Relaxed structures: amorphous SiO2/HfO2 with an oxide layer of 75% Y and 25% Ce

Each slab has the added oxide between SiO2 below and HfO2 above. Learned potentials melted, quenched and relaxed it. DFT then relaxed only its middle, for up to 12 steps.

A slab (Ce2Hf24O109Si24Y6), relaxed in r2SCAN:
165
Lattice="10.5 0 0 0 10.5 0 0 0 29" pbc="T T F"
O 8.34 2.939 5.047
O 9.342 5.638 5.286
O 2.795 9.296 5.477
O 4.373 0.968 5.635
O 0.444 3.66 5.645
O 0.24 7.899 5.61
Si 9.357 4.074 5.733
O 2.63 5.498 5.751
O 7.881 7.636 6.007
O 5.598 9.187 6.057
O 5.832 3.13 6.175
Si 9.432 7.019 6.154
Si 4.148 9.952 6.182
O 2.979 3.093 6.252
O 5.072 6.774 6.345
Si 1.552 8.604 6.35
Si 1.805 4.212 6.377
Si 4.413 2.364 6.483
Si 7.42 2.819 6.455
Si 6.339 7.835 6.621
Si 3.541 6.37 6.8
O 8.438 3.956 7.131
O 2.469 7.542 7.214
O 0.802 9.751 7.213
O 7.462 1.465 7.388
O 9.897 6.681 7.694
O 1.189 4.68 7.833
O 3.784 10.035 7.775
O 4.423 2.023 8.072
O 3.766 5.393 8.074
O 6.7 7.83 8.199
O 9.77 1.144 8.439
Si 0.62 0.262 8.453
O 1.883 1.278 8.453
Si 3.447 0.871 8.636
Si 0.252 5.694 8.694
Si 8.202 1.289 8.843
O 7.71 10.356 9.435
Si 4.426 5.609 9.546
O 9.638 4.984 9.61
Si 6.098 7.379 9.614
O 6.215 5.689 9.68
O 4.474 7.265 9.746
O 1.242 6.469 9.762
O 0.471 9.867 9.788
O 7.886 2.448 9.873
O 3.907 0.541 10.133
Y 7.926 4.353 10.609
O 3.969 4.563 10.612
O 6.854 8.229 10.743
Si 7.362 9.785 10.895
Si 0.007 9.719 11.306
Si 1.177 6.685 11.357
O 6.198 0.174 11.586
Si 4.513 0.322 11.636
O 0.408 8.148 11.629
O 8.851 9.625 11.665
O 10.483 5.773 12.098
O 2.485 6.5 12.224
O 3.979 9.451 12.245
O 0.671 0.275 12.284
O 3.971 1.671 12.436
O 6.408 3.686 12.485
Y 4.217 4.143 12.7
O 8.863 3.998 12.896
Si 10.383 4.58 13.237
O 7.562 6.721 13.238
O 1.026 3.494 13.255
Y 9.507 7.647 13.409
Ce 1.999 1.336 13.679
Si 7.463 3.564 13.693
O 4.947 6.125 13.701
Y 3.225 8.031 13.695
Si 6.449 6.219 14.254
O 1.003 8.328 14.262
O 7.804 2.203 14.475
O 10.119 5.587 14.537
O 3.021 10.317 14.505
O 3.577 3.299 14.682
O 6.905 4.664 14.832
O 9.033 8.656 15.25
O 0.6 0.582 15.51
O 6.605 6.9 15.769
O 5.354 1.715 15.947
O 3.764 8.024 15.853
O 6.628 9.971 15.944
Hf 0.499 9.077 15.975
Si 4.087 2.732 16.085
Hf 7.342 1.424 16.206
Si 0.004 5.54 16.172
O 0.573 4.04 16.333
Y 4.26 10.1 16.264
O 1.02 6.776 16.448
O 2.959 1.74 16.736
Hf 7.67 8.456 16.717
O 9.144 5.84 17.029
O 9.019 0.895 17.248
Ce 0.671 2.065 17.187
O 4.597 3.854 17.197
Hf 6.424 5.235 17.185
O 7.407 3.282 17.283
O 2.037 9.341 17.427
Y 2.806 7.226 17.691
O 9.631 8.587 17.661
O 4.855 6.425 17.944
O 7.299 6.867 18.339
O 7.312 9.799 18.386
O 4.431 10.204 18.442
O 2.125 3.384 18.734
O 9.928 3.077 18.792
O 0.661 0.482 18.965
Hf 9.337 6.73 18.96
Hf 9.299 10.239 19.025
O 0.697 5.933 19.091
Hf 4.226 3.244 19.219
O 6.278 4.624 19.185
O 5.939 2.001 19.33
Hf 7.774 3.155 19.288
Hf 2.544 10.186 19.296
Hf 5.978 10.356 19.694
Hf 0.718 4.108 19.825
Hf 5.538 6.564 19.818
O 2.962 8.375 19.878
O 8.417 1.315 20.006
O 3.389 1.488 20.024
O 3.855 5.048 20.046
O 8.802 4.971 19.98
O 9.036 8.456 20.037
O 5.67 8.459 20.159
O 1.95 3.231 21.603
O 7.201 3.231 21.593
O 1.951 6.73 21.605
O 7.202 6.73 21.593
O 1.95 10.232 21.604
O 7.201 10.232 21.594
O 4.476 3.226 21.799
O 9.728 3.228 21.794
O 4.476 6.725 21.797
O 9.729 6.728 21.792
O 4.476 10.226 21.799
O 9.727 10.226 21.795
Hf 3.363 1.477 22.091
Hf 8.615 1.477 22.079
Hf 3.363 4.976 22.09
Hf 8.615 4.977 22.078
Hf 3.364 8.476 22.089
Hf 8.615 8.476 22.078
Hf 0.698 3.226 23.186
Hf 5.952 3.225 23.18
Hf 0.697 6.726 23.186
Hf 5.951 6.725 23.18
Hf 0.698 10.226 23.187
Hf 5.952 10.225 23.181
O 7.245 4.978 23.549
O 7.244 8.478 23.548
O 1.992 1.48 23.563
O 4.805 1.476 23.612
O 7.245 1.479 23.551
O 10.051 1.476 23.607
O 1.992 4.977 23.562
O 4.805 4.976 23.611
O 10.051 4.978 23.608
O 1.992 8.479 23.56
O 4.804 8.475 23.611
O 10.05 8.475 23.608

A slab (Ce2Hf24O109Si24Y6), relaxed in r2SCAN:
165
Lattice="10.5 0 0 0 10.5 0 0 0 29" pbc="T T F"
O 6.88 1.986 5.14
O 9.453 3.037 5.13
O 0.9 5.006 5.234
O 8.8 5.603 5.354
O 7.811 8.13 5.375
O 8.746 0.333 5.513
O 3.539 5.602 5.531
O 6.226 5.941 5.633
Si 8.409 1.913 5.716
Si 9.922 4.499 5.75
O 1.839 7.519 5.744
O 4.389 0.881 5.793
O 4.967 3.49 5.839
Si 2.026 5.938 5.997
Si 7.684 6.596 5.977
O 2.057 10.131 6.045
Si 5.539 1.998 6.063
Si 4.941 5.082 6.15
O 10.185 8.838 6.063
Si 8.664 9.329 6.123
Si 1.22 8.806 6.487
Si 3.386 0.126 6.834
O 8.416 2.32 7.287
O 10.035 4.465 7.379
O 3.985 9.291 7.52
O 5.978 1.661 7.609
O 1.813 5.718 7.598
O 7.998 6.759 7.591
O 8.048 9.364 7.644
O 4.933 5.23 7.753
O 3.024 1.074 8.077
O 1.264 8.725 8.108
O 1.68 3.224 8.176
Si 0.859 4.606 8.293
O 5.887 7.891 8.302
Si 7.259 2.281 8.402
Si 7.469 8.053 8.443
Si 4.512 8.521 8.821
Si 2.815 2.367 8.979
O 6.712 3.7 9.053
Si 5.224 4.4 9.099
O 4.145 3.232 9.159
O 3.556 7.387 9.38
O 10.279 10.472 9.471
O 7.81 1.292 9.55
Si 0.834 9.222 9.578
O 0.269 4.697 9.807
O 7.822 8.221 10.021
O 4.933 9.58 9.966
Si 9.233 0.951 10.296
O 4.943 5.384 10.387
O 0.406 7.896 10.394
O 2.131 9.755 10.402
O 2.632 1.788 10.486
O 9.876 2.367 10.674
Si 3.862 6.553 10.735
Si 10.233 3.999 11.226
O 2.417 6.114 11.236
Si 2.542 0.449 11.392
O 8.728 10.369 11.448
Si 7.991 8.927 11.471
Si 4.898 9.237 11.525
Si 1.062 7.009 11.63
O 4.548 7.654 11.801
O 10.429 5.924 11.997
O 1.02 3.603 12.145
O 8.849 4.246 12.09
O 6.437 9.41 12.092
O 3.91 10.356 12.17
O 1.458 0.892 12.513
O 8.557 7.983 12.605
O 1.481 7.951 12.84
Si 1.606 2.448 13.073
O 3.17 2.704 13.311
O 6.93 5.68 13.255
Hf 8.876 6.146 13.418
Y 7.428 3.462 13.545
O 8.532 1.53 13.697
Y 6.842 0.203 14.01
O 5.81 2.122 14.162
O 0.747 2.404 14.454
Y 5.717 6.921 14.596
O 10.458 6.159 14.771
Hf 10.013 0.738 14.923
Y 1.378 7.784 14.937
Hf 4.174 3.024 14.957
O 8.599 4.465 15.073
O 5.079 4.828 15.207
O 8.504 9.867 15.161
O 5.868 9.154 15.331
O 0.935 9.843 15.254
O 7.808 7.123 15.408
O 2.567 4.385 15.518
O 3.55 7.491 15.481
Ce 0.358 4.266 15.842
O 3.822 1.464 16.161
O 9.466 1.879 16.418
Y 3.801 9.663 16.37
Hf 3.671 5.668 16.731
Hf 7.641 8.899 16.684
Ce 7.69 5.363 16.988
O 5.573 6.46 17.015
O 1.662 6.477 17.116
O 6.567 0.114 17.446
O 1.276 3.188 17.528
O 6.951 3.194 17.569
O 2.202 0.099 17.701
O 4.119 3.817 17.787
O 9.604 4.614 17.832
O 9.025 9.973 17.825
Hf 8.133 1.446 17.865
Hf 2.832 1.953 17.945
O 7.652 7.295 18.026
O 4.578 8.941 18.26
O 3.762 6.406 18.781
Hf 1.875 6.831 19.046
Hf 5.724 7.127 19.018
Y 0.387 10.432 19.014
Hf 5.619 3.329 19.092
O 4.35 1.601 19.193
O 9.482 1.843 19.227
Hf 0.176 3.449 19.205
Hf 5.545 10.422 19.235
O 6.431 5.197 19.501
O 6.818 1.634 19.647
O 1.553 1.861 19.657
O 1.372 5.064 19.724
O 1.474 8.647 19.665
O 6.629 8.79 19.776
O 0.23 3.442 21.323
O 5.48 3.446 21.331
O 0.228 6.945 21.323
O 5.48 6.946 21.33
O 0.231 10.446 21.327
O 5.482 10.449 21.33
O 2.76 3.448 21.518
O 8.009 3.449 21.524
O 2.76 6.946 21.523
O 8.01 6.95 21.53
O 2.761 10.445 21.521
O 8.011 10.451 21.525
Hf 1.646 1.696 21.804
Hf 6.895 1.699 21.814
Hf 1.647 5.195 21.805
Hf 6.898 5.199 21.815
Hf 1.648 8.696 21.806
Hf 6.898 8.7 21.813
Hf 4.231 3.446 22.913
Hf 9.485 3.446 22.911
Hf 4.234 6.945 22.915
Hf 9.488 6.946 22.914
Hf 4.233 10.446 22.913
Hf 9.485 10.448 22.913
O 0.283 1.697 23.283
O 3.088 1.698 23.33
O 5.531 1.696 23.29
O 8.34 1.699 23.338
O 0.283 5.194 23.28
O 3.088 5.196 23.335
O 5.532 5.197 23.289
O 8.342 5.197 23.341
O 0.283 8.691 23.282
O 3.089 8.697 23.336
O 5.532 8.696 23.286
O 8.341 8.702 23.34

A slab (Ce2Hf24O109Si24Y6), relaxed in r2SCAN:
165
Lattice="10.5 0 0 0 10.5 0 0 0 30" pbc="T T F"
O 8.882 0.385 5.331
O 0.942 1.291 5.425
O 6.196 0.616 5.644
O 3.593 0.827 5.559
O 0.524 9.231 5.554
O 0.556 6.672 5.786
Si 10.387 0.167 5.911
O 7.774 2.646 6.124
O 2.601 3.229 6.067
Si 7.65 1.052 6.177
Si 2.325 1.642 6.168
O 9.667 4.363 6.283
O 2.803 8.039 6.29
Si 1.197 8.036 6.407
Si 4.857 0.524 6.542
O 7.023 5.058 6.547
O 5.389 7.23 6.473
Si 8.195 3.984 6.904
O 4.294 5.002 6.878
Si 0.125 5.529 6.852
Si 5.708 5.776 7.135
Si 4.173 8.086 7.151
O 4.696 9.592 7.243
Si 2.924 4.26 7.282
O 10.269 0.291 7.522
O 1.544 5.079 7.512
O 7.701 0.554 7.729
O 2.305 1.253 7.771
O 4.858 1.587 7.8
O 9.619 6.216 7.946
O 0.794 8.129 8.004
O 8.791 8.791 8.426
Si 8.999 10.402 8.432
O 8.339 3.732 8.5
O 3.883 7.493 8.645
Si 3.509 1.893 8.677
O 3.242 3.494 8.687
O 5.988 5.991 8.723
Si 9.894 7.629 8.682
Si 5.021 6.918 9.651
O 9.323 0.369 9.943
O 3.484 1.133 10.068
Si 8.503 3.779 10.1
O 5.917 8.135 10.209
O 10.12 7.456 10.284
O 9.842 2.893 10.436
O 8.895 5.242 10.671
O 7.191 3.24 10.814
O 4.282 6.184 10.909
Si 9.815 1.426 11.085
Si 9.793 6.335 11.397
Si 3.893 0.649 11.534
O 5.344 10.392 11.482
Si 5.997 8.867 11.652
O 0.751 1.1 11.759
O 0.652 5.819 12.134
O 7.466 9.087 12.142
O 2.809 10.193 12.234
O 8.739 1.327 12.291
Y 6.569 1.948 12.335
O 4.26 1.996 12.351
Si 4.307 6.537 12.502
O 5.05 7.97 12.645
O 8.952 6.926 12.651
Si 1.479 0.298 12.999
O 2.839 6.759 13.235
O 4.87 5.261 13.321
Si 1.437 5.961 13.539
Y 8.738 10.023 13.522
O 0.473 9.71 13.62
Y 3.536 3.159 14.025
O 6.84 0.55 14.114
O 2.091 1.314 14.14
O 6.021 3.116 14.17
O 1.715 4.495 14.206
Si 8.462 6.687 14.151
O 6.857 6.736 14.386
O 0.778 6.745 14.824
O 8.897 5.312 14.877
O 8.706 8.129 14.944
Hf 6.055 4.983 15.052
O 9.561 0.116 15.706
Hf 6.277 1.514 15.681
O 4.154 4.822 15.805
O 5.005 7.942 15.815
O 2.296 8.977 15.822
O 4.24 1.914 15.882
Ce 3.201 7.131 16.006
O 8.166 2.308 16.078
Y 0.143 4.692 16.054
Y 0.11 8.727 16.051
O 0.343 2.447 16.2
Y 2.391 0.732 16.309
Hf 6.981 8.099 16.326
Si 9.557 1.526 16.441
O 6.269 3.598 16.584
O 6.441 10.108 16.679
O 6.621 6.164 16.928
O 1.471 6.023 17.438
O 8.855 8.215 17.499
Ce 4.355 3.584 17.679
O 1.087 10.24 17.757
O 2.443 2.669 17.922
O 9.127 4.45 17.928
O 9.155 1.48 18.058
Hf 7.585 3.079 18.1
O 3.749 10.036 18.138
O 6.055 1.653 18.195
O 3.952 6.343 18.233
O 6.355 8.275 18.485
Hf 5.644 10.198 18.587
Hf 5.875 6.334 18.8
O 6.14 4.347 18.971
Hf 2.083 6.189 19.332
Hf 8.89 8.201 19.472
Hf 2.058 10.046 19.45
O 10.404 6.782 19.588
O 3.371 4.491 19.834
Hf 9.436 5.031 19.793
Hf 9.398 0.806 19.893
Hf 2.038 2.819 19.89
O 2.658 8.11 19.909
O 10.338 9.514 19.854
O 3.368 1.206 19.975
O 0.819 4.442 19.987
O 7.747 6.414 19.971
O 7.695 10.014 19.952
O 8.156 2.865 20.094
O 0.785 1.324 20.221
O 5.234 9.872 20.93
O 5.247 6.442 20.963
O 5.255 2.877 21.238
O 8.662 4.737 21.693
Hf 4.039 8.145 21.688
O 8.602 8.159 21.682
Hf 4.267 1.133 21.787
O 8.624 1.08 21.75
O 2.821 2.927 21.829
Hf 4.262 4.632 21.76
O 2.833 6.353 21.773
O 2.811 9.885 21.791
Hf 7.153 2.898 22.045
Hf 7.152 6.402 22.044
Hf 7.153 9.899 22.047
O 6.262 1.149 22.67
O 0.238 2.889 22.701
O 6.264 4.649 22.662
O 0.237 6.395 22.703
O 6.262 8.149 22.671
O 0.236 9.893 22.712
Hf 9.674 1.147 23.417
Hf 9.676 4.648 23.404
Hf 9.674 8.148 23.413
O 3.315 1.145 23.59
Hf 1.988 2.894 23.637
O 3.317 4.649 23.589
Hf 1.989 6.396 23.639
O 3.319 8.148 23.601
Hf 1.989 9.893 23.643
O 8.46 2.897 23.764
O 8.458 6.391 23.759
O 8.458 9.893 23.77
O 0.949 1.147 24.486
O 0.949 4.642 24.477
O 0.948 8.142 24.484

A slab (Ce2Hf24O109Si24Y6), relaxed in r2SCAN:
165
Lattice="10.5 0 0 0 10.5 0 0 0 29" pbc="T T F"
O 8.595 2.858 5.085
O 10.207 0.818 5.349
O 0.786 3.398 5.261
O 5.875 2.416 5.406
O 2.65 5.409 5.423
O 3.262 2.797 5.56
O 3.583 8.041 5.633
O 1.741 9.798 5.625
Si 10.053 2.413 5.687
O 4.184 0.282 5.845
Si 7.246 3.088 5.986
Si 2.167 3.931 5.964
O 9.866 8.601 6.043
Si 4.482 1.883 6.09
O 5.073 6.066 6.197
Si 3.532 6.531 6.237
O 7.477 7.368 6.235
Si 3.209 9.513 6.221
Si 0.245 10.005 6.159
O 7.181 4.684 6.269
Si 6.567 6.095 6.772
Si 8.673 8.107 7.067
O 10.048 2.59 7.297
O 7.49 2.323 7.395
O 2.063 4.099 7.599
O 4.572 2.184 7.679
O 0.291 10.341 7.75
O 2.935 6.519 7.758
O 3.147 9.309 7.823
O 8.343 9.506 7.862
Si 8.811 2.454 8.317
O 8.938 7.068 8.336
O 6.499 6.269 8.393
O 5.566 10.352 8.526
Si 2.335 5.307 8.669
O 8.532 4.117 8.76
Si 9.527 10.202 8.759
Si 8.13 5.74 8.93
Si 5.02 1.355 8.981
Si 4.146 9.67 9.062
O 8.982 1.19 9.251
O 0.851 5.542 9.345
O 3.751 0.616 9.804
O 5.881 2.378 9.852
O 3.302 4.893 9.901
O 4.317 8.442 10.08
O 9.948 9.579 10.201
O 8.783 5.984 10.385
Si 10.386 5.71 10.652
Si 6.033 2.891 11.386
O 7.522 3.503 11.507
O 10.155 4.245 11.498
Si 3.638 4.957 11.498
O 0.514 6.795 11.605
O 4.972 4.077 11.737
Si 4.537 8.055 11.659
Si 9.799 10.162 11.741
O 10.232 1.188 11.919
O 4.028 6.517 11.884
O 6.096 8.293 12.065
O 2.79 1.888 12.221
O 8.258 9.863 12.19
O 5.795 1.631 12.331
Si 8.702 4.187 12.353
O 2.409 4.687 12.526
O 3.526 8.895 12.588
O 8.261 5.699 12.747
Y 0.896 2.679 12.815
O 0.321 9.344 12.786
Ce 4.049 0.628 13.026
Si 7.14 9.093 13.069
Y 1.738 6.867 13.276
O 9.104 3.425 13.708
Si 8.758 6.547 14.019
O 7.994 8 13.986
O 6.233 10.014 14.033
Si 0.766 9.8 14.292
O 1.607 0.734 14.375
O 10.309 6.343 14.425
O 1.684 8.565 14.817
O 4.437 2.037 14.976
O 7.918 5.855 15.239
O 9.965 10.025 15.221
O 2.456 6.069 15.531
O 4.844 6.809 15.573
O 3.767 9.947 15.727
Y 8.168 3.75 15.82
Y 4.114 4.53 15.898
Y 5.888 0.555 15.977
O 10.189 2.895 16.032
O 2.321 3.337 15.961
Hf 2.783 1.362 16.083
O 7.789 1.632 16.159
Hf 3.186 8.039 16.17
Hf 9.697 1.053 16.431
Y 0.775 4.846 16.445
Ce 6.658 7.049 16.507
O 6.741 9.23 16.824
O 6.26 4.657 16.979
O 1.173 0.883 17.319
O 9.202 4.887 17.512
O 4.138 1.292 17.564
O 2.125 8.008 17.794
O 4.751 7.991 18.052
O 3.962 4.399 18.158
O 9.358 0.711 18.393
O 7.735 7.539 18.532
O 1.034 4.381 18.642
O 6.398 0.74 18.77
Hf 6.399 9.171 18.805
Hf 5.907 4.321 19.001
Hf 0.957 0.837 19.302
O 7.742 3.288 19.352
Hf 9.623 4.379 19.351
Hf 3.259 8.1 19.444
Hf 4.146 1.017 19.504
O 2.561 10.115 19.504
O 2.428 2.227 19.698
Hf 2.748 4.379 19.704
Hf 9.23 8.097 19.731
Hf 8.097 1.251 19.78
O 5.541 5.893 20.026
O 2.589 6.308 19.964
O 10.189 2.463 20.094
O 5.062 2.791 20.095
O 9.998 6.245 20.076
O 0.051 9.568 20.081
O 4.908 9.586 20.121
O 7.884 9.623 20.105
O 3.81 0.904 21.729
O 9.06 0.909 21.723
O 3.806 4.407 21.726
O 9.055 4.409 21.724
O 3.809 7.907 21.729
O 9.058 7.901 21.726
O 1.086 0.902 21.925
O 6.338 0.904 21.916
O 1.084 4.404 21.929
O 6.333 4.404 21.917
O 1.086 7.897 21.927
O 6.335 7.904 21.917
Hf 5.22 2.653 22.207
Hf 10.471 2.653 22.21
Hf 5.219 6.154 22.206
Hf 10.469 6.151 22.216
Hf 5.219 9.654 22.211
Hf 10.473 9.651 22.21
Hf 2.557 0.901 23.314
Hf 7.807 0.904 23.306
Hf 2.558 4.401 23.315
Hf 7.804 4.403 23.308
Hf 2.557 7.9 23.316
Hf 7.804 7.902 23.308
O 1.409 2.652 23.741
O 3.85 2.653 23.68
O 6.657 2.653 23.734
O 9.098 2.656 23.679
O 1.41 6.151 23.747
O 3.853 6.154 23.683
O 6.657 6.154 23.732
O 9.099 6.152 23.688
O 1.408 9.65 23.739
O 3.851 9.656 23.686
O 6.658 9.654 23.734
O 9.099 9.656 23.677

A slab (Ce2Hf24O109Si24Y6), relaxed in r2SCAN:
165
Lattice="10.5 0 0 0 10.5 0 0 0 29" pbc="T T F"
O 8.186 3.61 5.244
O 2.804 2.815 5.262
O 5.684 2.677 5.41
O 4.209 0.537 5.473
O 9.304 6.249 5.5
O 7.726 0.898 5.628
O 0.268 4.088 5.583
O 0.856 7.983 5.685
Si 4.201 2.12 5.835
Si 7.235 2.443 5.918
Si 9.264 4.665 5.917
O 8.827 8.846 5.927
O 6.186 9.282 5.906
O 3.549 8.567 5.993
Si 1.425 3.113 6.154
Si 9.853 7.605 6.236
Si 4.667 9.713 6.294
Si 7.643 9.903 6.319
O 0.707 1.694 6.548
Si 2.077 8.446 6.669
O 1.689 9.894 7.273
O 4.124 2.274 7.441
O 7.365 2.613 7.54
O 1.978 3.761 7.539
O 8.797 4.752 7.472
Si 0.971 0.713 7.831
O 2.145 7.383 7.901
O 10.065 7.369 7.863
O 4.688 10.034 7.883
O 7.71 10.076 7.93
Si 2.926 2.761 8.408
Si 7.881 3.848 8.458
O 6.437 4.806 8.459
O 10.11 0.345 8.594
O 1.993 1.491 8.838
O 5.085 7.317 8.789
Si 0.854 7.152 8.866
Si 4.94 8.943 9.164
Si 8.676 10.46 9.162
Si 6.101 6.106 9.335
O 7.574 6.858 9.535
O 0.958 5.686 9.604
O 3.451 3.397 9.8
O 8.436 3.847 9.926
O 8.128 1.148 10.121
O 8.842 9.136 10.071
O 6.282 9.157 10.077
O 0.745 7.93 10.31
O 3.764 9.231 10.27
Si 7.586 8.223 10.44
O 5.797 5.643 10.881
Si 0.926 6.463 11.07
Si 3.596 2.855 11.332
O 5.16 2.33 11.463
Y 8.149 5.176 11.536
Si 8.404 1.266 11.718
O 2.544 1.689 11.699
O 7.642 7.649 11.934
Si 3.753 9.341 11.895
O 10.293 5.791 12.025
O 2.258 6.421 11.96
O 9.721 0.44 12.113
O 8.48 2.764 12.361
O 3.378 4.033 12.432
O 7.074 0.588 12.455
O 2.256 9.398 12.539
O 4.593 0.051 12.576
Si 5.598 1.298 12.631
Y 4.42 5.992 12.56
O 4.512 8.13 12.675
Ce 1.086 0.872 13.049
O 0.549 2.944 13.368
Y 1.508 4.886 13.469
O 7.652 4.646 13.736
Y 6.873 8.558 13.788
O 5.497 2.032 14.053
Hf 9.196 3.137 14.242
O 5.957 6.529 14.369
O 3.03 6.166 14.5
Y 2.533 8.459 14.551
O 8.612 7.719 14.676
O 9.732 1.308 14.923
O 10.243 4.878 14.898
O 1.972 0.167 15.031
Si 6.863 5.329 14.952
O 6.622 9.853 15.536
Hf 9.742 6.632 15.744
O 4.387 8.434 15.716
O 5.71 4.441 15.76
O 7.831 2.668 15.926
O 0.931 7.772 15.876
Hf 5.373 2.354 15.986
O 7.909 5.54 16.202
Y 4.253 6.215 16.321
O 4.492 0.536 16.418
Si 5.293 9.62 16.365
O 3.5 2.749 16.663
Hf 2.384 0.972 16.82
Hf 9.26 1.308 16.883
O 0.687 1.993 17.351
Hf 7.481 4.05 17.628
O 2.597 9.528 17.582
O 5.787 6.807 17.721
O 2.649 6.42 17.791
O 9.998 6.692 17.768
O 10.315 9.798 17.778
O 5.955 2.824 17.918
Hf 1.089 8.183 18.006
O 5.448 9.362 17.995
O 9.133 3.066 18.127
O 8.008 0.448 18.151
Si 6.093 7.991 18.728
O 2.636 1.102 18.952
Ce 4.092 2.754 19.238
Hf 0.353 2.907 19.229
O 7.534 5.223 19.15
O 7.653 8.169 19.193
O 2.122 4.028 19.332
Hf 3.646 9.766 19.424
Hf 9.075 9.909 19.395
Hf 9.027 6.384 19.52
Hf 2.877 5.919 19.682
O 2.364 8.093 19.688
O 4.563 4.838 19.837
O 10.211 8.151 19.907
O 4.925 0.899 19.991
O 10.234 1.109 19.959
O 10.227 4.758 19.965
O 5.042 8.124 19.98
O 3.687 2.867 21.602
O 8.938 2.875 21.605
O 3.693 6.373 21.601
O 8.941 6.372 21.606
O 3.691 9.879 21.605
O 8.942 9.872 21.606
O 0.966 2.873 21.801
O 6.216 2.871 21.799
O 0.968 6.371 21.795
O 6.219 6.373 21.802
O 0.968 9.872 21.803
O 6.22 9.873 21.796
Hf 5.101 1.121 22.089
Hf 10.354 1.122 22.089
Hf 5.105 4.622 22.085
Hf 10.352 4.622 22.089
Hf 5.106 8.124 22.087
Hf 10.354 8.121 22.09
Hf 2.439 2.871 23.188
Hf 7.687 2.871 23.189
Hf 2.44 6.37 23.184
Hf 7.691 6.371 23.192
Hf 2.44 9.872 23.19
Hf 7.689 9.872 23.189
O 1.291 1.123 23.616
O 3.733 1.123 23.565
O 6.54 1.121 23.615
O 8.981 1.124 23.56
O 1.293 4.625 23.614
O 3.734 4.621 23.555
O 6.542 4.622 23.614
O 8.984 4.624 23.564
O 1.293 8.119 23.615
O 3.734 8.124 23.556
O 6.543 8.125 23.617
O 8.984 8.122 23.562

A slab (Ce2Hf24O109Si24Y6), relaxed in r2SCAN:
165
Lattice="10.5 0 0 0 10.5 0 0 0 29" pbc="T T F"
O 7.322 1.73 5.149
O 6.641 9.567 5.228
O 9.236 10.458 5.257
O 7.495 7.1 5.414
O 0.609 8.67 5.373
O 7.77 4.581 5.466
O 1.306 0.767 5.617
Si 7.697 0.242 5.701
O 10.034 6.24 5.68
O 4.83 7.526 5.816
O 2.22 6.694 5.874
Si 0.179 10.134 5.912
Si 6.352 8.117 5.96
O 3.028 2.708 6.087
Si 7.357 3.101 6.055
Si 8.454 5.959 6.056
O 4.219 4.967 6.176
Si 0.727 7.261 6.174
Si 3.73 6.478 6.441
O 5.844 3.1 6.672
Si 1.938 1.7 6.789
Si 4.263 3.494 6.843
O 8.655 2.882 6.984
O 7.672 0.173 7.335
O 6.643 8.289 7.543
O 0.143 10.117 7.542
O 0.671 2.4 7.59
O 8.443 6.073 7.69
O 0.541 7.594 7.775
O 2.887 0.908 7.875
O 3.634 6.554 8.038
Si 9.725 2.888 8.171
Si 7.491 9.409 8.344
O 3.903 3.24 8.436
Si 0.024 8.908 8.623
O 10.012 4.357 8.806
O 8.894 8.862 8.931
Si 3.461 1.815 9.115
Si 8.819 5.454 9.122
O 9.216 1.906 9.368
Si 3.997 7.122 9.524
O 3.918 8.784 9.473
O 7.427 4.684 9.614
O 6.515 9.627 9.597
O 4.576 0.875 9.873
O 0.775 9.105 9.988
Si 4.991 9.8 10.118
O 2.421 2.222 10.265
O 5.396 6.829 10.259
O 9.289 6.383 10.369
O 2.77 6.49 10.418
Si 8.796 1.789 10.916
O 7.419 0.974 11.144
Si 6.986 4.18 11.091
O 5.708 3.264 11.341
O 0.396 3.508 11.448
O 8.331 3.26 11.518
Si 1.867 2.959 11.582
Y 0.017 8.218 11.69
O 5.22 9.63 11.729
O 9.923 1.036 11.783
Si 2.547 5.865 11.886
Y 6.563 7.603 11.914
O 2.782 4.247 12.011
Y 9.686 5.025 12.172
O 7.178 5.366 12.218
Ce 5.806 1.339 12.424
O 1.043 6.313 12.363
O 1.842 1.756 12.734
O 8.55 8.305 12.687
O 3.67 6.541 12.831
Si 0.474 0.91 13.038
O 0.517 9.789 13.214
O 7.23 0.544 13.86
O 5.9 6.979 14.028
O 9.013 4.467 14.131
Si 4.287 7.003 14.242
Y 8.938 9.77 14.326
O 10.22 1.409 14.39
O 6.061 2.898 14.41
Y 6.946 4.908 14.532
O 3.648 8.472 14.523
O 4.78 0.384 14.739
O 3.911 5.929 15.399
Si 4.012 9.71 15.502
Hf 6.483 1.303 15.595
Y 10.067 3.302 15.561
O 9.329 8.145 15.809
O 0.397 5.695 15.925
O 8.071 2.462 16.29
O 1.81 3.135 16.296
Si 9.637 6.632 16.313
O 2.708 10.339 16.326
O 8.276 5.712 16.385
O 7.819 10.33 16.387
Ce 2.515 5.236 16.847
O 4.743 8.99 16.814
O 5.139 1.294 17.324
Hf 3.019 1.9 17.406
O 2.08 7.312 17.674
O 10.036 0.332 17.843
O 3.867 3.674 17.825
Hf 8.621 9.104 17.831
O 9.651 3.68 17.869
O 6.003 5.476 17.887
O 9.754 7.109 17.912
Hf 3.103 8.989 18.008
Hf 8.486 1.763 18.144
Hf 8.047 5.118 18.415
O 7.198 7.95 18.424
O 3.012 0.335 18.796
O 7.217 3.263 18.809
O 7.313 0.286 18.908
O 1.549 2.184 18.88
O 1.556 5.281 19.01
Hf 5.346 0.353 19.172
Hf 5.335 3.975 19.286
Hf 0.398 3.727 19.436
Hf 5.773 6.978 19.368
Hf 0.65 7.136 19.351
Hf 0.726 0.258 19.46
O 1.647 8.917 19.546
O 4.593 8.877 19.569
O 9.662 9.067 19.734
O 9.676 1.945 19.884
O 4.637 2.076 19.866
O 9.628 5.461 19.856
O 4.258 5.604 19.867
O 6.996 5.579 20.085
O 0.3 0.264 21.489
O 5.549 0.264 21.479
O 0.298 3.762 21.486
O 5.547 3.767 21.479
O 0.3 7.267 21.485
O 5.548 7.263 21.477
O 3.021 0.267 21.672
O 8.274 0.265 21.679
O 3.017 3.765 21.671
O 8.272 3.766 21.679
O 3.022 7.265 21.679
O 8.271 7.268 21.673
Hf 4.137 2.017 21.958
Hf 9.389 2.016 21.971
Hf 4.135 5.514 21.96
Hf 9.385 5.518 21.964
Hf 4.138 9.017 21.958
Hf 9.39 9.015 21.97
Hf 1.556 0.264 23.07
Hf 6.801 0.263 23.065
Hf 1.551 3.763 23.069
Hf 6.798 3.765 23.065
Hf 1.551 7.265 23.069
Hf 6.798 7.264 23.064
O 0.257 2.016 23.446
O 5.505 2.018 23.432
O 0.254 5.519 23.437
O 5.501 5.515 23.436
O 0.259 9.014 23.444
O 5.506 9.016 23.433
O 2.701 2.015 23.488
O 7.946 2.015 23.491
O 2.696 5.511 23.489
O 7.944 5.517 23.488
O 2.702 9.018 23.488
O 7.947 9.013 23.492
